Relaxed structures: amorphous SiO2/HfO2 with an oxide layer of 50% Ca and 50% Mo

Each slab has the added oxide between SiO2 below and HfO2 above. Learned potentials melted, quenched and relaxed it. DFT then relaxed only its middle, for up to 12 steps.

A slab (Ca4Hf24Mo4O112Si24), relaxed in r2SCAN:
168
Lattice="10.5 0 0 0 10.5 0 0 0 30" pbc="T T F"
O 9.397 2.346 5.342
O 8.346 4.826 5.349
O 0.727 4.237 5.375
Si 9.644 3.925 5.744
O 1.41 1.772 5.811
O 10.32 10.194 5.833
O 3.377 3.662 6.019
O 6.551 6.678 5.955
Si 10.37 1.303 6.128
Si 1.814 3.294 6.222
O 2.364 9.515 6.337
Si 7.235 5.285 6.465
O 6.019 4.172 6.61
O 4.699 8.564 6.561
Si 0.819 9.331 6.787
O 4.219 6.012 6.88
Si 5.361 7.169 6.947
Si 4.443 4.417 7.003
O 0.429 7.787 7.116
O 9.6 4.135 7.33
Si 3.451 9.07 7.465
O 9.992 1.498 7.709
O 1.483 3.366 7.82
O 7.773 5.666 7.975
O 2.749 7.837 8.303
O 0.869 9.965 8.287
Si 0.24 4.218 8.449
O 4.112 3.984 8.528
Si 1.226 7.245 8.464
O 5.928 7.349 8.475
O 4.053 10.207 8.468
O 0.948 5.666 8.56
Si 10.428 0.563 8.963
Si 7.199 6.577 9.171
O 6.463 9.948 9.555
O 9.013 0.153 9.681
Si 4.858 9.933 9.825
O 10.044 3.907 9.858
O 8.276 7.568 9.909
O 0.727 7.774 9.887
O 0.796 1.26 10.133
Si 3.969 3.869 10.143
O 6.86 5.491 10.328
Si 7.64 0.017 10.526
O 2.591 3.101 10.503
O 4.28 8.655 10.609
O 4.533 0.714 10.704
O 5.268 3.111 10.74
O 3.963 5.246 11.013
O 7.059 1.339 11.299
Si 1.571 2.108 11.275
Si 10.185 4.309 11.424
Si 0.79 7.296 11.424
Si 5.477 1.725 11.517
Si 8.499 7.991 11.505
O 0.481 5.698 11.599
O 7.849 9.44 11.721
Si 7.342 5.377 11.869
O 10.02 8.083 12.033
O 0.47 3.056 12.087
O 8.665 4.386 12.099
O 2.19 7.742 12.052
Si 3.711 8.323 12.102
O 2.289 1.185 12.352
O 7.771 6.847 12.377
Si 4.566 5.526 12.519
O 4.689 7.145 12.622
O 6.08 4.863 12.705
O 4.862 1.606 13.01
O 3.801 9.636 13.019
Si 3.489 0.708 13.382
O 3.673 4.992 13.732
Ca 8.625 3.38 14.665
O 3.063 0.884 14.881
O 9.556 5.824 14.866
O 2.882 7.297 14.995
O 9.622 1.371 15.195
O 5.685 6.084 15.216
O 6.743 2.177 15.444
Mo 3.935 5.955 15.465
O 6.187 9.969 15.879
O 0.032 9.534 16.305
Ca 2.855 2.461 16.389
O 3.26 4.617 16.355
O 9.55 3.977 16.647
Mo 9.723 5.734 16.587
Ca 6.354 7.742 16.56
Mo 10.012 0.607 16.72
Mo 6.339 1.002 16.659
Ca 2.298 8.472 16.759
O 0.768 6.556 17.13
O 0.958 1.531 17.212
O 4.706 1.51 17.213
O 8.241 6.629 17.174
O 4.286 7.054 17.173
O 8.153 1.02 17.308
O 9.925 0.136 18.81
O 6.258 0.215 18.806
O 6.368 8.003 18.907
O 2.8 0.203 18.974
O 2.795 2.715 18.983
O 9.754 5.404 18.951
O 2.734 5.509 19.049
O 6.249 5.507 18.988
O 2.565 8.031 18.986
O 6.36 2.675 19.057
O 9.76 7.91 19.135
O 9.773 2.597 19.176
Hf 4.479 6.614 19.214
Hf 1.092 1.422 19.388
Hf 4.517 1.403 19.356
Hf 8.041 1.448 19.41
Hf 0.987 6.617 19.365
Hf 8.018 6.638 19.356
Hf 2.781 4.088 20.531
Hf 6.261 4.097 20.523
Hf 2.774 9.309 20.531
Hf 6.284 9.276 20.476
Hf 9.811 9.282 20.546
Hf 9.765 4.055 20.56
O 8.047 10.423 20.697
O 0.986 5.182 20.814
O 4.518 5.177 20.758
O 8.028 5.189 20.787
O 1.021 10.448 20.795
O 4.579 10.43 20.758
O 4.522 7.912 20.87
O 1.083 2.676 21
O 4.527 2.668 20.968
O 8.011 2.686 21.038
O 1.024 7.917 21.021
O 7.967 7.919 20.998
O 2.774 3.816 22.659
O 6.274 3.818 22.66
O 9.768 3.82 22.661
O 2.773 9.068 22.671
O 6.275 9.07 22.672
O 9.767 9.071 22.673
O 2.775 1.289 22.857
O 6.276 1.29 22.86
O 9.775 1.292 22.86
O 2.776 6.543 22.863
O 6.277 6.543 22.864
O 9.776 6.545 22.867
Hf 1.025 2.405 23.142
Hf 4.527 2.404 23.142
Hf 8.025 2.408 23.145
Hf 1.026 7.657 23.156
Hf 4.528 7.656 23.156
Hf 8.025 7.661 23.16
Hf 2.776 5.067 24.245
Hf 6.277 5.067 24.247
Hf 9.776 5.069 24.248
Hf 2.776 10.323 24.251
Hf 6.276 10.322 24.254
Hf 9.774 10.324 24.255
O 1.025 3.775 24.613
O 4.526 3.774 24.614
O 8.024 3.775 24.62
O 1.023 9.028 24.626
O 4.525 9.027 24.628
O 8.023 9.028 24.634
O 1.027 0.97 24.673
O 4.524 0.97 24.674
O 8.026 0.971 24.676
O 1.029 6.215 24.679
O 4.526 6.214 24.678
O 8.027 6.216 24.68

A slab (Ca4Hf24Mo4O112Si24), relaxed in r2SCAN:
168
Lattice="10.5 0 0 0 10.5 0 0 0 30" pbc="T T F"
O 9.19 0.723 5.381
O 6.332 1.3 5.361
O 3.861 0.31 5.524
O 1.359 10.039 5.607
O 3.289 8.157 5.788
O 3.444 5.372 5.94
Si 7.74 1.018 6.135
Si 4.929 1.329 6.214
Si 2.856 9.693 6.17
Si 10.483 0.13 6.253
O 4.402 2.863 6.295
Si 3.821 6.833 6.567
O 5.456 6.79 6.584
O 1.947 3.514 6.94
Si 3.469 4.04 6.89
O 7.414 4.981 6.854
O 8.003 7.577 6.95
O 7.447 10.14 6.917
O 0.426 1.409 7.123
O 7.867 2.301 7.122
O 9.841 3.925 7.088
O 9.927 9.384 7.126
Si 6.879 6.454 7.279
Si 0.567 2.962 7.514
Si 8.284 3.799 7.549
Si 8.409 9.022 7.555
O 5.157 0.792 7.748
O 3.045 9.826 7.8
O 3.082 6.84 8.045
O 3.98 4.497 8.395
O 5.314 8.679 8.568
Si 4.472 10.071 8.574
O 6.716 6.516 8.898
O 0.556 2.949 9.132
O 8.104 3.951 9.141
O 8.279 9.181 9.147
Si 3.311 5.752 9.215
Si 5.681 7.484 9.644
O 1.925 5.225 9.853
O 4.05 0.017 10.063
O 4.39 6.605 10.172
Si 1.03 3.932 10.36
Si 8.576 3.661 10.645
Si 8.097 8.794 10.715
O 8.593 2.057 10.827
O 6.565 8.075 10.903
O 10.057 4.284 10.995
O 9.291 7.826 11.16
O 2.043 3.159 11.371
O 4.682 3.791 11.515
O 7.396 4.285 11.559
O 7.979 10.13 11.614
Si 3.609 10.446 11.62
O 2.091 9.982 11.925
Si 8.736 1.006 12.038
O 10.302 0.702 12.243
Si 3.423 2.99 12.241
O 4.607 9.316 12.238
O 3.838 1.403 12.287
Si 5.982 4.362 12.323
O 1.039 6.531 12.282
Si 10.2 7.334 12.468
O 5.734 5.949 12.633
Si 0.823 10.161 12.942
Mo 5.232 7.726 13.008
O 0.059 8.773 13.235
O 9.08 6.463 13.304
O 8.091 1.654 13.362
O 6.104 3.441 13.681
O 3.258 3.575 13.715
Ca 2.191 5.612 13.944
O 3.828 7.368 13.904
O 6.417 8.286 14.084
O 1.337 0.365 14.327
Si 7.487 2.789 14.366
O 8.468 4.074 14.404
Si 9.237 5.5 14.603
O 0.303 5.259 14.985
Ca 4.432 2.656 15.493
O 6.907 1.997 15.648
O 8.815 6.383 15.902
Mo 0.969 1.116 16.021
O 5.25 6.723 16.08
O 9.737 1.308 16.181
O 1.957 2.574 16.211
Ca 7.256 7.883 16.314
O 2.637 5.589 16.415
O 5.151 4.222 16.907
Hf 10.49 5.693 17.044
O 6.046 9.813 16.987
O 1.715 0.024 17.114
Hf 7.577 0.539 17.108
O 9.367 4.146 17.116
Mo 4.24 5.812 17.148
O 8.78 9.453 17.061
O 1.944 7.957 17.575
O 10.114 7.109 18.502
O 4.399 7.162 18.516
O 7.449 2.113 18.608
O 4.189 2.136 18.697
Ca 2.15 3.298 18.727
O 0.147 2.094 18.782
O 0.543 4.808 18.809
O 7.273 7.585 18.755
O 3.762 9.809 18.769
O 7.327 4.711 18.901
O 3.877 4.804 18.87
Mo 2.101 9.022 18.903
Hf 9.166 3.605 19.019
O 0.407 9.722 19.03
O 7.393 10.111 19.007
Hf 5.62 3.631 19.137
Hf 9.045 8.835 19.077
Hf 5.657 8.974 19.067
Hf 0.323 6.191 20.334
Hf 7.364 6.216 20.331
O 2.164 7.834 20.335
Hf 0.382 0.988 20.404
Hf 3.841 1.057 20.359
Hf 7.424 1.05 20.449
Hf 3.879 6.219 20.406
O 9.151 5.093 20.536
O 2.154 10.443 20.498
O 5.556 10.427 20.522
O 5.597 5.132 20.634
O 9.151 10.378 20.599
O 2.163 2.401 20.804
O 9.038 2.428 20.822
O 5.725 2.47 20.803
O 2.123 5.395 20.767
O 5.574 7.73 20.774
O 9.097 7.653 20.808
O 0.374 1.351 22.468
O 3.871 1.352 22.47
O 7.373 1.351 22.469
O 0.375 6.602 22.473
O 3.872 6.601 22.474
O 7.37 6.603 22.473
O 0.371 3.873 22.661
O 3.872 3.873 22.666
O 7.373 3.873 22.664
O 0.372 9.123 22.664
O 3.875 9.126 22.663
O 7.371 9.123 22.667
Hf 2.121 2.755 22.954
Hf 5.622 2.756 22.954
Hf 9.122 2.755 22.953
Hf 2.123 8.006 22.957
Hf 5.621 8.004 22.959
Hf 9.122 8.005 22.958
Hf 0.373 0.09 24.05
Hf 3.874 0.09 24.051
Hf 7.373 0.089 24.052
Hf 0.373 5.339 24.052
Hf 3.871 5.339 24.055
Hf 7.372 5.339 24.053
O 2.121 1.379 24.426
O 5.623 1.373 24.421
O 9.122 1.375 24.422
O 2.122 6.63 24.429
O 5.619 6.624 24.429
O 9.122 6.626 24.427
O 2.119 4.188 24.48
O 5.623 4.184 24.483
O 9.123 4.186 24.481
O 2.123 9.439 24.479
O 5.621 9.433 24.488
O 9.123 9.435 24.484

A slab (Ca4Hf24Mo4O112Si24), relaxed in r2SCAN:
168
Lattice="10.5 0 0 0 10.5 0 0 0 30" pbc="T T F"
O 3.067 4.83 5.416
O 5.625 4.54 5.536
O 4.667 7.1 5.484
O 2.52 8.545 5.611
O 5.421 1.825 5.797
O 1.335 2.779 5.826
Si 4.436 5.567 5.93
O 0.04 7.7 5.946
O 4.965 9.688 5.929
O 0.708 10.421 5.868
O 9.241 5.176 6.056
Si 4.02 8.399 6.22
O 3.071 0.876 6.317
O 7.597 3.036 6.295
Si 1.106 8.886 6.329
Si 1.522 1.25 6.431
Si 5.995 3.208 6.401
Si 2.011 4.146 6.458
Si 4.64 0.647 6.562
Si 10.241 6.297 6.724
O 1.077 5.396 6.912
Si 8.636 4.002 7.026
O 4.352 5.691 7.551
O 9.753 3.099 7.767
O 2.792 3.655 7.811
O 5.402 3.393 7.925
O 3.855 8.33 7.85
O 1.115 1.322 7.976
O 1.316 8.785 7.955
O 5.012 0.699 8.147
O 9.558 6.74 8.143
O 7.817 4.798 8.182
Si 4.153 4.334 8.41
Si 10.461 2.067 8.785
Si 2.661 8.774 8.872
Si 8.626 5.834 9.112
Si 4.181 0.817 9.531
O 9.508 0.943 9.476
O 2.935 10.232 9.49
O 4.258 4.816 9.947
O 3.527 2.159 10.021
O 0.532 2.921 10.101
O 9.489 4.934 10.133
O 7.751 6.77 10.067
O 2.583 7.768 10.122
O 5.203 0.239 10.683
Si 9.865 3.677 11.023
Si 9.222 0.949 11.103
O 8.736 2.546 11.308
Si 4.656 5.167 11.462
O 8.091 10.383 11.532
Ca 1.992 1.819 11.576
Si 7.417 6.577 11.647
O 6.216 5.494 11.715
Si 2.958 7.803 11.693
O 0.037 0.722 11.995
O 3.788 6.436 11.973
O 6.952 8.022 12.14
O 3.733 9.16 12.174
Si 4.759 10.408 12.185
O 4.352 3.842 12.375
O 0.004 4.195 12.415
O 1.557 7.842 12.5
O 8.659 6.066 12.559
Si 7.434 9.459 12.714
O 4.022 1.27 12.851
O 6.027 10.175 13.111
Si 4.652 2.685 13.442
Si 9.75 5.25 13.456
O 6.155 2.498 13.996
O 8.339 9.327 14.007
O 0.435 6.167 14.088
Si 1.379 7.479 14.075
Ca 10.116 0.133 14.258
O 1.256 1.89 14.258
O 2.901 7.263 14.611
O 9.099 4.538 14.72
O 3.781 3.107 14.762
O 0.658 8.649 14.907
O 8.607 1.666 15.535
Mo 2.126 2.762 15.492
Mo 6.875 1.762 15.611
O 5.324 8.208 15.737
O 6.381 0.145 15.767
O 1.247 4.186 16.014
Mo 3.897 7.357 16.227
Ca 7.694 8.598 16.158
O 4.469 5.773 16.355
O 9.741 9.807 16.55
Hf 9.805 4.904 16.597
O 2.261 9.783 16.574
O 2.302 1.729 16.84
O 9.061 6.743 16.896
O 1.833 7.254 16.924
Mo 0.805 9.005 16.96
O 6.222 2.451 17.11
O 8.763 3.721 17.547
O 4.021 7.87 18.118
Ca 9.232 1.622 18.397
O 0.735 0.013 18.533
O 0.315 5.502 18.623
O 0.28 8.088 18.634
O 7.271 8.126 18.554
O 3.907 0.222 18.741
O 7.23 0.427 18.68
O 0.632 2.77 18.657
O 3.829 2.763 18.738
O 7.251 5.61 18.836
Hf 5.499 1.493 18.924
O 3.822 5.571 18.904
Hf 2.071 6.693 18.963
Hf 8.96 6.844 18.965
Hf 2.17 1.598 19.07
Hf 5.601 6.779 19.114
O 5.846 3.047 20.165
Hf 0.346 4.063 20.195
O 2.222 8.246 20.226
Hf 7.391 9.563 20.157
O 9.047 3.041 20.288
Hf 3.872 4.116 20.267
Hf 7.494 4.22 20.305
Hf 0.294 9.487 20.256
Hf 3.854 9.458 20.277
O 5.525 8.294 20.401
O 9.055 8.292 20.388
O 9.181 0.248 20.625
O 2.148 2.993 20.616
O 2.103 0.279 20.724
O 5.589 0.336 20.703
O 2.009 5.518 20.671
O 9.141 5.591 20.671
O 5.575 5.556 20.757
O 0.364 4.408 22.363
O 3.861 4.406 22.364
O 7.361 4.407 22.362
O 0.363 9.658 22.361
O 3.861 9.656 22.362
O 7.363 9.657 22.359
O 0.364 1.685 22.555
O 3.863 1.684 22.556
O 7.362 1.684 22.555
O 0.364 6.935 22.556
O 3.863 6.933 22.559
O 7.364 6.934 22.555
Hf 2.113 0.571 22.846
Hf 5.612 0.571 22.845
Hf 9.113 0.572 22.844
Hf 2.112 5.82 22.848
Hf 5.613 5.82 22.847
Hf 9.114 5.821 22.846
Hf 0.364 3.156 23.945
Hf 3.863 3.156 23.947
Hf 7.363 3.156 23.946
Hf 0.363 8.408 23.946
Hf 3.864 8.406 23.946
Hf 7.364 8.407 23.943
O 9.113 4.45 24.319
O 2.11 4.451 24.322
O 5.613 4.452 24.321
O 2.111 9.702 24.319
O 5.614 9.702 24.319
O 9.111 9.701 24.316
O 2.114 2.009 24.37
O 5.613 2.011 24.37
O 9.113 2.009 24.369
O 2.113 7.26 24.371
O 5.615 7.262 24.369
O 9.113 7.26 24.371

A slab (Ca4Hf24Mo4O112Si24), relaxed in r2SCAN:
168
Lattice="10.5 0 0 0 10.5 0 0 0 30" pbc="T T F"
O 4.816 9.271 5.375
O 5.303 1.534 5.501
O 2.946 6.941 5.598
O 7.318 10.379 5.586
O 1.127 8.597 5.689
O 5.71 4.229 5.802
Si 5.718 0.02 5.949
O 1.994 0.681 6.018
O 5.503 6.865 6.083
Si 4.252 7.87 6.091
O 0.053 6.23 6.165
O 3.381 3.003 6.349
O 7.854 5.862 6.301
Si 1.434 7.113 6.284
O 9.991 10.393 6.292
Si 5.011 2.874 6.383
O 0.699 2.908 6.459
Si 1.025 9.971 6.518
Si 8.499 0.38 6.598
O 8.59 2.023 6.576
Si 6.28 5.552 6.589
Si 2.096 2.129 6.774
Si 9.253 5.872 7.133
Si 9.8 2.844 7.306
O 5.594 0.103 7.572
O 3.852 8.416 7.558
O 9.397 4.352 7.672
O 5.571 2.79 7.928
O 1.685 7.072 7.903
O 1.512 9.627 8.048
O 8.112 10.235 8.041
O 6.005 5.307 8.191
O 2.183 1.842 8.379
O 9.069 6.907 8.397
Si 2.499 8.381 8.439
O 10.091 1.973 8.642
Si 6.66 10.375 8.754
Si 5.738 3.947 9.067
Si 0.972 1.648 9.465
O 6.215 9.097 9.572
O 6.934 1.13 9.741
O 4.404 4.064 9.965
Si 9.118 7.038 10.014
O 2.839 8.372 10.011
O 6.892 3.627 10.142
O 0.774 0.217 10.204
O 10.149 8.241 10.388
O 1.311 2.709 10.606
O 9.57 5.577 10.562
Si 7.513 2.257 10.746
O 7.691 7.338 10.759
O 9.035 2.861 10.935
Si 6.449 8.371 10.978
O 3.086 5.966 11.055
Si 10.415 9.696 11.089
Si 3.462 7.502 11.244
O 5.069 7.663 11.337
O 8.995 10.382 11.415
Si 9.411 4.316 11.539
Si 4.041 4.677 11.454
O 7.199 1.571 12.206
Si 1.584 2.995 12.176
O 6.759 9.385 12.205
O 3.038 3.668 12.256
O 5.28 5.075 12.335
O 0.325 4.154 12.392
Si 7.817 0.084 12.515
O 0.664 9.441 12.506
O 2.868 8.041 12.651
O 8.527 4.628 12.873
O 1.289 1.913 13.266
Ca 6.653 5.769 13.813
Mo 1.66 8.746 13.905
O 8.352 10.441 14.016
Mo 9.873 4.09 14.357
O 2.29 10.107 14.714
O 1.005 4.264 14.8
O 0.341 8.004 14.783
O 6.012 3.905 14.935
O 9.357 2.5 15.046
O 2.859 7.513 15.198
O 9.082 5.32 15.292
Ca 1.433 1.805 15.465
O 6.964 7.229 15.708
Hf 8.752 0.567 15.816
O 0.049 0.138 16.249
O 6.848 1.486 16.178
Mo 6.326 3.146 16.44
Ca 9.393 7.221 16.506
Si 6.493 8.363 16.706
O 5.038 9.076 16.698
O 1.116 6.119 16.85
Mo 2.753 6.833 16.807
O 7.773 9.463 16.774
O 4.129 5.735 16.96
O 0.975 3.191 17.204
O 7.704 3.943 17.239
O 4.888 3.17 17.497
O 2.688 8.314 17.937
Ca 0.801 9.959 18.343
O 6.579 7.97 18.354
Hf 0.881 4.513 18.489
Hf 4.372 9.597 18.536
O 2.936 0.49 18.572
O 9.208 0.67 18.57
O 9.574 5.847 18.606
O 9.58 8.444 18.557
O 6.108 0.172 18.811
O 2.596 5.847 18.823
Hf 4.212 4.522 19.026
O 6.155 5.327 19.008
Hf 7.952 9.568 18.99
Hf 8.107 4.516 19.17
O 2.388 3.461 19.48
O 9.933 3.504 19.57
O 7.588 2.793 20.042
O 4.415 8.168 20
O 4.66 2.864 20.145
Hf 2.784 1.666 20.218
Hf 9.488 1.704 20.231
Hf 6.173 6.966 20.224
Hf 9.778 7.191 20.227
Hf 6.08 1.496 20.34
O 0.999 8.356 20.285
Hf 2.542 7.144 20.357
O 7.876 8.193 20.509
O 0.876 0.889 20.55
O 4.349 0.369 20.789
O 7.901 0.358 20.778
O 4.356 5.714 20.764
O 7.956 5.71 20.78
O 0.861 5.821 20.757
O 2.638 1.64 22.399
O 6.134 1.637 22.4
O 9.638 1.636 22.405
O 2.64 6.89 22.406
O 6.136 6.887 22.409
O 9.635 6.886 22.409
O 2.633 4.364 22.601
O 6.134 4.362 22.6
O 9.639 4.359 22.6
O 2.634 9.615 22.604
O 6.137 9.609 22.599
O 9.635 9.611 22.596
Hf 0.884 0.227 22.886
Hf 4.387 0.224 22.887
Hf 7.885 0.225 22.886
Hf 0.885 5.475 22.893
Hf 4.384 5.477 22.894
Hf 7.888 5.476 22.891
Hf 2.635 2.887 23.986
Hf 6.134 2.889 23.984
Hf 9.636 2.89 23.987
Hf 2.635 8.14 23.99
Hf 6.136 8.138 23.991
Hf 9.636 8.143 23.988
O 0.893 1.594 24.359
O 4.387 1.594 24.358
O 7.878 1.597 24.356
O 0.884 4.034 24.419
O 4.381 4.034 24.415
O 7.887 4.036 24.411
O 0.892 6.847 24.363
O 4.386 6.844 24.368
O 7.887 6.846 24.364
O 0.881 9.287 24.413
O 4.387 9.284 24.412
O 7.886 9.288 24.412

A slab (Ca4Hf24Mo4O112Si24), relaxed in r2SCAN:
168
Lattice="10.5 0 0 0 10.5 0 0 0 30" pbc="T T F"
O 3.835 1.949 5.416
O 5.42 7.312 5.415
O 4.566 9.791 5.498
O 7.179 9.641 5.576
O 4.214 4.76 5.663
O 2.009 0.063 5.849
O 0.617 8.298 5.906
O 9.753 10.49 5.908
O 0.619 5.64 6.042
O 2.869 7.014 5.954
Si 5.799 8.831 5.981
Si 3.579 0.453 6.059
Si 4.319 6.324 6.158
O 7.817 1.751 6.265
Si 3.627 3.347 6.262
Si 8.202 0.136 6.388
O 2.006 3.444 6.439
Si 0.658 9.84 6.404
O 9.778 3.491 6.55
Si 1.352 7.005 6.502
Si 0.667 4.243 6.872
Si 8.435 2.931 7.25
O 3.978 0.544 7.637
O 5.976 8.555 7.574
O 4.425 3.103 7.658
O 7.401 4.099 7.773
O 4.625 6.351 7.761
O 0.725 9.852 8.013
O 8.092 10.269 7.983
O 1.272 7.04 8.136
Si 4.677 1.736 8.496
O 0.771 4.534 8.471
O 8.822 2.155 8.617
Si 5.634 7.336 8.587
O 6.238 1.427 8.82
Si 7.788 0.97 9.031
O 6.863 6.361 9.037
Si 1.062 8.526 8.97
Si 6.726 4.736 9.126
O 5.155 4.454 9.511
O 2.455 8.783 9.775
Si 1.565 4.899 9.907
O 4.825 7.683 9.939
O 4.104 1.938 9.971
O 2.467 6.248 10.103
O 10.384 8.428 10.058
O 2.691 3.852 10.438
O 7.475 4.17 10.425
Si 4.268 3.474 10.481
Si 3.294 7.58 10.478
O 7.899 0.542 10.568
O 0.406 4.943 11.044
Si 9.982 8.567 11.621
O 5.208 3.449 11.811
O 8.407 8.85 11.783
O 5.925 9.46 11.824
Si 7.346 10.103 11.789
Si 6.794 3.984 11.903
O 3.493 7.612 12.088
O 10.15 7.108 12.27
O 0.371 9.701 12.354
O 7.831 2.925 12.536
Si 0.331 5.7 12.457
Ca 5.956 7.411 12.652
O 6.829 5.324 12.75
O 1.783 5.947 13.098
O 7.591 0.421 13.195
O 9.941 1.454 13.41
Si 8.366 1.796 13.542
Si 2.877 7.083 13.544
Si 0.296 0.093 13.74
O 10.146 4.822 13.657
O 4.147 6.238 14.136
O 7.931 7.36 14.149
O 1.645 0.434 14.505
O 2.379 8.216 14.453
O 2.717 3.836 14.584
Ca 8 4.912 14.718
O 9.819 9.639 14.732
Ca 3.508 1.711 14.835
O 5.293 3.344 14.768
O 8.053 2.463 14.968
Mo 1.076 4.45 15.027
Mo 8.344 8.627 15.265
Mo 4.676 4.846 15.418
O 6.788 9.426 15.564
O 6.128 5.706 15.852
O 0.412 3.216 15.977
O 1.227 5.834 15.975
Ca 2.099 9.314 16.276
O 8.81 7.797 16.685
O 3.769 0.607 16.754
O 6.484 1.316 16.83
Mo 7.997 2.249 16.924
O 8.505 4.132 16.856
O 3.866 4.447 16.932
O 9.282 1.202 17.105
O 4.205 8.452 17.192
Hf 5.526 9.909 17.214
O 7.096 9.241 18.419
O 10.15 9.375 18.49
O 2.098 2.784 18.642
Hf 3.26 1.098 18.75
O 7.647 2.824 18.724
O 7.427 6.274 18.747
O 9.979 6.298 18.652
O 2.296 9.684 18.681
Hf 8.681 4.735 18.825
O 2.232 6.203 18.773
O 4.696 6.152 18.802
Hf 3.499 7.815 19.036
Hf 8.857 7.99 18.953
O 4.673 2.571 19.087
Hf 3.566 4.449 19.12
O 4.923 10.44 19.11
O 10.251 4.255 20.058
Hf 0.779 9.693 20.123
O 10.362 1.002 20.238
Hf 0.847 6.206 20.222
Hf 0.913 2.618 20.315
Hf 6.305 2.837 20.281
Hf 6.1 6.263 20.259
Hf 6.347 9.648 20.29
O 4.998 8.059 20.395
O 5.035 4.5 20.571
O 10.2 7.938 20.559
O 2.442 1.025 20.669
O 7.101 0.991 20.735
O 2.268 4.48 20.734
O 7.556 4.511 20.662
O 2.228 7.943 20.691
O 7.571 8.009 20.709
O 1.103 2.721 22.383
O 6.349 2.737 22.381
O 1.107 6.224 22.384
O 6.352 6.227 22.382
O 1.1 9.73 22.377
O 6.351 9.725 22.374
O 3.628 2.731 22.581
O 8.877 2.731 22.576
O 3.631 6.228 22.577
O 8.883 6.225 22.571
O 3.628 9.73 22.569
O 8.874 9.726 22.581
Hf 2.512 0.979 22.863
Hf 7.765 0.979 22.863
Hf 2.515 4.479 22.869
Hf 7.761 4.479 22.866
Hf 2.515 7.979 22.861
Hf 7.764 7.974 22.863
Hf 5.099 2.73 23.967
Hf 10.349 2.726 23.965
Hf 5.1 6.229 23.967
Hf 10.348 6.225 23.964
Hf 5.098 9.729 23.957
Hf 10.351 9.726 23.962
O 1.142 0.974 24.337
O 6.391 0.981 24.33
O 1.141 4.474 24.338
O 6.393 4.482 24.341
O 1.142 7.981 24.331
O 6.392 7.979 24.334
O 3.951 0.977 24.388
O 9.202 0.98 24.39
O 3.951 4.482 24.398
O 9.201 4.479 24.393
O 3.951 7.983 24.388
O 9.202 7.972 24.39
